Relaxed structures: Cmcm Nb2B3(010) on P213 RuSi(110)

6 cells of Nb2B3(010) on 2 of RuSi(110), with [100] along [1-10]; the film is strained by +0.7% and +0.4% in the plane and −0.1% along its normal. The learned potential PET-MAD placed the film on the substrate, for up to three pairs of terminations. DFT then relaxed up to 6 Å on each side of the interface, with the rest of the substrate held and the rest of the film rigid, and the same atoms of each slab alone.

The interface (72 B, 48 Nb, 56 Ru and 56 Si atoms), relaxed in r2SCAN+rVV10:
232
Lattice="0 6.6485 0 -9.4023 0 0 0 0 56" pbc="T T F"
Si -6.559 3.233 7.292
Si -1.858 3.233 7.292
Ru -8.878 2.634 7.815
Ru -4.176 2.634 7.815
Si -7.508 0.644 7.964
Si -2.806 0.644 7.964
Ru -5.184 0.105 8.562
Ru -0.482 0.105 8.562
Ru -7.497 4.997 8.686
Ru -2.796 4.997 8.686
Si -5.087 4.452 9.229
Si -0.386 4.452 9.229
Ru -6.482 2.418 9.502
Ru -1.78 2.418 9.502
Si -8.963 1.733 10.029
Si -4.262 1.733 10.029
Si -6.613 6.608 10.478
Si -1.912 6.608 10.478
Si -7.447 3.952 11.07
Si -2.746 3.952 11.07
Ru -8.857 5.855 11.073
Ru -4.156 5.855 11.073
Ru -5.256 3.335 11.886
Ru -0.555 3.335 11.886
Ru -7.604 1.663 11.96
Ru -2.903 1.663 11.96
Si -5.114 1.078 12.733
Si -0.413 1.078 12.733
Ru -6.487 5.785 12.733
Ru -1.786 5.785 12.733
Si -8.99 4.986 13.316
Si -4.288 4.986 13.316
Si -6.639 3.324 13.811
Si -1.938 3.324 13.811
Si -7.465 0.584 14.395
Si -2.763 0.584 14.395
Ru -8.838 2.525 14.395
Ru -4.136 2.525 14.395
Ru -5.266 0 15.193
Ru -0.565 0 15.193
Ru -7.616 4.986 15.258
Ru -2.915 4.986 15.258
Ru -6.487 2.461 16.057
Ru -1.786 2.461 16.057
Si -5.114 4.403 16.057
Si -0.413 4.403 16.057
Si -8.99 1.662 16.64
Si -4.288 1.662 16.64
Si -6.639 0 17.135
Si -1.938 0 17.135
Si -7.465 3.908 17.719
Si -2.763 3.908 17.719
Ru -8.838 5.85 17.719
Ru -4.136 5.85 17.719
Ru -5.266 3.324 18.518
Ru -0.565 3.324 18.518
Ru -7.616 1.662 18.582
Ru -2.915 1.662 18.582
Si -5.114 1.078 19.381
Si -0.413 1.078 19.381
Ru -6.487 5.785 19.381
Ru -1.786 5.785 19.381
Si -8.99 4.986 19.965
Si -4.288 4.986 19.965
Si -6.639 3.324 20.459
Si -1.938 3.324 20.459
Si -7.465 0.584 21.043
Si -2.763 0.584 21.043
Ru -8.838 2.525 21.043
Ru -4.136 2.525 21.043
Ru -5.266 0 21.842
Ru -0.565 0 21.842
Ru -7.616 4.986 21.907
Ru -2.915 4.986 21.907
Ru -6.487 2.461 22.705
Ru -1.786 2.461 22.705
Si -5.114 4.403 22.705
Si -0.413 4.403 22.705
Si -8.99 1.662 23.289
Si -4.288 1.662 23.289
Si -6.639 0 23.784
Si -1.938 0 23.784
Si -7.465 3.908 24.367
Si -2.763 3.908 24.367
Ru -8.838 5.85 24.367
Ru -4.136 5.85 24.367
Ru -5.248 3.33 25.134
Ru -0.569 3.342 25.128
Ru -2.895 1.649 25.186
Ru -7.619 1.658 25.212
Si -5.094 1.055 25.998
Si -0.437 1.065 25.996
Ru -6.497 5.773 26.046
Ru -1.803 5.763 26.029
Si -4.252 4.981 26.644
Si -8.988 5.026 26.666
Si -6.719 3.432 26.967
Si -1.893 3.292 27.112
Ru -4.064 2.479 27.583
Ru -8.896 2.572 27.6
Si -7.497 0.482 27.744
Si -2.785 0.489 27.817
Ru -0.508 0.052 28.44
Ru -5.205 6.619 28.513
Ru -2.923 4.887 28.631
Ru -7.6 4.918 28.702
Ru -6.491 2.359 28.996
Si -0.577 4.468 29.165
Ru -1.786 2.298 29.373
Si -5.111 4.446 29.415
Si -8.57 1.662 29.777
Si -4.406 1.79 29.796
Nb -6.471 0.073 31.163
Nb -3.303 6.638 31.232
Nb -0.246 6.625 31.301
Nb -6.517 3.367 31.358
Nb -0.172 3.411 31.447
Nb -3.285 3.479 31.369
B -8.061 1.679 32.133
B -4.872 1.719 32.096
B -1.766 1.701 32.105
B -8.023 5.074 32.146
B -4.917 5.072 32.1
B -1.756 5.063 32.18
B -6.469 1.698 32.979
B -3.318 1.708 32.991
B -0.217 1.68 33.019
B -6.466 5.077 32.998
B -3.342 5.084 33.039
B -0.183 5.057 33.073
Nb -4.906 0.071 33.906
Nb -4.897 3.395 33.934
Nb -8.029 0.068 33.95
Nb -1.768 0.054 33.962
Nb -8.026 3.378 33.979
Nb -1.772 3.386 33.964
B -6.459 1.714 34.826
B -3.335 1.722 34.827
B -0.2 1.715 34.837
B -6.463 5.056 34.831
B -3.339 5.055 34.842
B -0.196 5.05 34.857
B -8.03 1.717 35.727
B -4.898 1.72 35.718
B -1.769 1.72 35.727
B -1.768 5.048 35.732
B -8.026 5.05 35.73
B -4.902 5.053 35.723
Nb -6.466 0.06 36.615
Nb -3.332 0.06 36.615
Nb -0.198 0.06 36.615
Nb -6.466 3.385 36.615
Nb -3.332 3.385 36.615
Nb -0.198 3.385 36.615
B -8.034 1.723 37.525
B -4.899 1.723 37.525
B -1.765 1.723 37.525
B -8.034 5.047 37.525
B -4.899 5.047 37.525
B -1.765 5.047 37.525
B -6.466 1.723 38.488
B -3.332 1.723 38.488
B -0.198 1.723 38.488
B -6.466 5.047 38.488
B -3.332 5.047 38.488
B -0.198 5.047 38.488
Nb -8.033 0.061 39.212
Nb -4.899 0.061 39.212
Nb -1.765 0.061 39.212
Nb -8.033 3.385 39.212
Nb -4.899 3.385 39.212
Nb -1.765 3.385 39.212
Nb -6.466 1.723 41.062
Nb -3.332 1.723 41.062
Nb -0.198 1.723 41.062
Nb -6.466 5.047 41.062
Nb -3.332 5.047 41.062
Nb -0.198 5.047 41.062
B -8.033 0.06 41.786
B -4.899 0.06 41.786
B -1.765 0.06 41.786
B -8.033 3.385 41.786
B -4.899 3.385 41.786
B -1.765 3.385 41.786
B -6.466 0.06 42.749
B -3.332 0.06 42.749
B -0.198 0.06 42.749
B -6.466 3.385 42.749
B -3.332 3.385 42.749
B -0.198 3.385 42.749
Nb -8.034 1.722 43.659
Nb -4.899 1.722 43.659
Nb -1.765 1.722 43.659
Nb -8.034 5.047 43.659
Nb -4.899 5.047 43.659
Nb -1.765 5.047 43.659
B -6.467 0.059 44.532
B -3.333 0.059 44.532
B -0.199 0.059 44.532
B -6.467 3.383 44.532
B -3.333 3.383 44.532
B -0.199 3.383 44.532
B -8.034 0.058 45.426
B -4.9 0.058 45.426
B -1.766 0.058 45.426
B -8.034 3.383 45.426
B -4.9 3.383 45.426
B -1.766 3.383 45.426
Nb -6.467 1.721 46.307
Nb -3.333 1.721 46.307
Nb -0.199 1.721 46.307
Nb -6.467 5.045 46.307
Nb -3.333 5.045 46.307
Nb -0.199 5.045 46.307
B -8.033 0.058 47.22
B -4.899 0.058 47.22
B -1.764 0.058 47.22
B -8.033 3.383 47.22
B -4.899 3.383 47.22
B -1.764 3.383 47.22
B -6.465 0.056 48.16
B -3.331 0.056 48.16
B -0.197 0.056 48.16
B -6.465 3.38 48.16
B -3.331 3.38 48.16
B -0.197 3.38 48.16
Nb -8.032 1.721 48.852
Nb -4.898 1.721 48.852
Nb -1.764 1.721 48.852
Nb -8.032 5.046 48.852
Nb -4.898 5.046 48.852
Nb -1.764 5.046 48.852

The strained slab of Cmcm Nb2B3(010) alone (72 B and 48 Nb atoms), relaxed in r2SCAN+rVV10:
120
Lattice="0 6.6485 0 -9.4023 0 0 0 0 30.72" pbc="T T F"
Nb -6.462 0.056 6.631
Nb -3.328 0.056 6.631
Nb -0.194 0.055 6.631
Nb -6.462 3.38 6.631
Nb -3.328 3.38 6.631
Nb -0.193 3.38 6.631
B -8.029 1.718 7.291
B -4.894 1.718 7.291
B -1.76 1.718 7.291
B -8.029 5.042 7.291
B -4.894 5.042 7.291
B -1.76 5.042 7.291
B -6.462 1.718 8.216
B -3.328 1.718 8.216
B -0.193 1.718 8.216
B -6.462 5.042 8.216
B -3.328 5.042 8.216
B -0.194 5.042 8.216
Nb -8.029 0.056 9.168
Nb -4.895 0.056 9.168
Nb -1.761 0.056 9.168
Nb -8.029 3.38 9.168
Nb -4.895 3.38 9.168
Nb -1.761 3.38 9.168
B -6.462 1.718 10.061
B -3.328 1.718 10.061
B -0.194 1.718 10.061
B -6.462 5.042 10.061
B -3.328 5.042 10.061
B -0.194 5.042 10.061
B -8.029 1.718 10.943
B -4.895 1.718 10.943
B -1.761 1.718 10.943
B -8.029 5.042 10.943
B -4.895 5.042 10.943
B -1.761 5.042 10.943
Nb -6.462 0.056 11.838
Nb -3.328 0.056 11.838
Nb -0.194 0.056 11.838
Nb -6.462 3.38 11.838
Nb -3.328 3.38 11.838
Nb -0.194 3.38 11.838
B -8.029 1.718 12.748
B -4.895 1.718 12.748
B -1.761 1.718 12.748
B -8.029 5.042 12.748
B -4.895 5.042 12.748
B -1.761 5.042 12.748
B -6.462 1.718 13.711
B -3.328 1.718 13.711
B -0.194 1.718 13.711
B -6.462 5.042 13.711
B -3.328 5.042 13.711
B -0.194 5.042 13.711
Nb -8.029 0.056 14.436
Nb -4.895 0.056 14.436
Nb -1.761 0.056 14.436
Nb -8.029 3.38 14.436
Nb -4.895 3.38 14.436
Nb -1.761 3.38 14.436
Nb -6.462 1.718 16.286
Nb -3.328 1.718 16.286
Nb -0.194 1.718 16.286
Nb -6.462 5.042 16.286
Nb -3.328 5.042 16.286
Nb -0.194 5.042 16.286
B -8.029 0.056 17.009
B -4.895 0.056 17.009
B -1.761 0.056 17.009
B -8.029 3.38 17.009
B -4.895 3.38 17.009
B -1.761 3.38 17.009
B -6.462 0.056 17.973
B -3.328 0.056 17.973
B -0.194 0.056 17.973
B -6.462 3.38 17.973
B -3.328 3.38 17.973
B -0.194 3.38 17.973
Nb -8.029 1.718 18.883
Nb -4.895 1.718 18.883
Nb -1.761 1.718 18.883
Nb -8.029 5.042 18.883
Nb -4.895 5.042 18.883
Nb -1.761 5.042 18.883
B -6.463 0.054 19.756
B -3.329 0.054 19.756
B -0.194 0.054 19.756
B -6.463 3.378 19.756
B -3.329 3.378 19.756
B -0.194 3.378 19.756
B -8.03 0.054 20.65
B -4.896 0.054 20.65
B -1.762 0.054 20.65
B -8.03 3.378 20.65
B -4.896 3.378 20.65
B -1.762 3.378 20.65
Nb -6.462 1.716 21.53
Nb -3.328 1.716 21.53
Nb -0.194 1.716 21.53
Nb -6.462 5.04 21.53
Nb -3.328 5.04 21.53
Nb -0.194 5.04 21.53
B -8.028 0.054 22.444
B -4.894 0.054 22.444
B -1.76 0.054 22.444
B -8.028 3.378 22.444
B -4.894 3.378 22.444
B -1.76 3.378 22.444
B -6.46 0.051 23.383
B -3.326 0.051 23.383
B -0.192 0.051 23.383
B -6.46 3.375 23.383
B -3.326 3.375 23.383
B -0.192 3.375 23.383
Nb -8.028 1.717 24.076
Nb -4.894 1.717 24.076
Nb -1.759 1.717 24.076
Nb -8.028 5.041 24.076
Nb -4.894 5.041 24.076
Nb -1.759 5.041 24.076
